Relaxed structures: Fm-3m Ir(100) on I4/mmm Ba2ZrO4(001)

5 cells of Ir(100) on 2 of Ba2ZrO4(001), with [031] along [1-10]; the film is strained by −2.4% and −2.4% in the plane and +1.8% along its normal. The learned potential PET-MAD placed the film on the substrate, for up to three pairs of terminations. DFT then relaxed up to 6 Å on each side of the interface, with the rest of the substrate held and the rest of the film rigid, and the same atoms of each slab alone.

The interface (Ba12Ir35O24Zr6), relaxed in r2SCAN+rVV10:
77
Lattice="4.1816 4.1816 0 -4.1816 4.1816 0 0 0 46.08" pbc="T T F"
O -0.012 4.186 6.968
O 4.17 4.186 6.968
Ba -2.087 2.093 7.087
Ba -2.087 6.275 7.087
Zr -0.003 0.002 9.033
O -0.007 2.093 9.038
O -2.095 4.179 9.036
Zr -0.003 4.184 9.033
O 2.086 4.179 9.036
O -0.007 6.275 9.038
Ba 2.088 2.091 11.041
Ba 2.088 6.273 11.041
O -0.005 0.008 11.183
O -0.005 4.19 11.183
O -2.091 2.091 13.646
O 2.091 2.091 13.646
Ba 0 0 13.782
Ba 0 4.182 13.782
Zr -2.091 2.091 15.765
O 0 2.091 15.765
Zr 2.091 2.091 15.765
O -2.091 4.182 15.765
O 2.091 4.182 15.765
O 0 6.272 15.765
Ba 0 0 17.747
Ba 0 4.182 17.747
O -2.091 2.091 17.883
O 2.091 2.091 17.883
O -0.029 4.218 20.336
O 0.03 8.296 20.38
Ba -2.1 2.101 20.509
Ba -2.083 6.267 20.509
Zr -0.004 0.007 22.411
O -0.018 2.065 22.401
O 2.113 4.173 22.447
O -2.116 4.205 22.523
Zr 0.001 4.191 22.514
O 0.013 6.295 22.562
Ba -2.058 2.137 24.529
Ba 2.053 2.133 24.519
O 0.057 3.999 24.473
O -0.062 0.087 24.78
Ir 4.136 4.222 26.727
Ir 0.646 2.661 27.575
Ir -1.867 3.61 27.584
Ir 1.61 5.208 27.591
Ir -0.955 6.138 27.589
Ir -0.146 4.419 29.416
Ir -0.98 1.899 29.454
Ir 2.366 3.584 29.453
Ir -2.677 5.246 29.452
Ir 0.678 6.943 29.45
Ir -0.15 0.23 31.393
Ir 0.688 2.745 31.402
Ir -1.817 3.581 31.395
Ir 1.522 5.247 31.406
Ir -0.979 6.081 31.398
Ir -0.984 1.903 33.351
Ir 2.361 3.575 33.351
Ir -0.147 4.412 33.351
Ir -2.656 5.248 33.351
Ir 0.689 6.921 33.351
Ir -0.147 0.228 35.312
Ir 0.689 2.737 35.312
Ir -1.82 3.573 35.312
Ir 1.525 5.246 35.312
Ir -0.983 6.082 35.312
Ir -0.982 1.899 37.266
Ir 2.363 3.572 37.266
Ir -0.146 4.408 37.266
Ir -2.655 5.245 37.266
Ir 0.69 6.917 37.266
Ir -0.144 0.225 39.142
Ir 0.693 2.734 39.142
Ir -1.817 3.571 39.142
Ir 1.529 5.243 39.142
Ir -0.98 6.08 39.142

The strained slab of Fm-3m Ir(100) alone (Ir35), relaxed in r2SCAN+rVV10:
35
Lattice="4.1816 4.1816 0 -4.1816 4.1816 0 0 0 25.6" pbc="T T F"
Ir -0.147 0.224 7.009
Ir 0.688 2.733 7.009
Ir -1.82 3.57 7.009
Ir 1.525 5.241 7.008
Ir -0.983 6.077 7.009
Ir -0.986 1.897 8.884
Ir 2.359 3.57 8.884
Ir -0.149 4.407 8.885
Ir -2.659 5.243 8.884
Ir 0.687 6.916 8.884
Ir -0.151 0.226 10.84
Ir 0.685 2.736 10.84
Ir -1.823 3.572 10.84
Ir 1.522 5.245 10.84
Ir -0.987 6.081 10.84
Ir -0.988 1.901 12.8
Ir 2.358 3.574 12.8
Ir -0.151 4.41 12.8
Ir -2.66 5.247 12.8
Ir 0.685 6.919 12.8
Ir -0.151 0.227 14.762
Ir 0.685 2.736 14.762
Ir -1.824 3.572 14.762
Ir 1.522 5.245 14.762
Ir -0.987 6.081 14.762
Ir -0.986 1.898 16.716
Ir 2.359 3.571 16.716
Ir -0.15 4.407 16.716
Ir -2.659 5.243 16.716
Ir 0.686 6.916 16.716
Ir -0.148 0.224 18.592
Ir 0.689 2.733 18.592
Ir -1.82 3.569 18.592
Ir 1.525 5.242 18.592
Ir -0.984 6.078 18.592
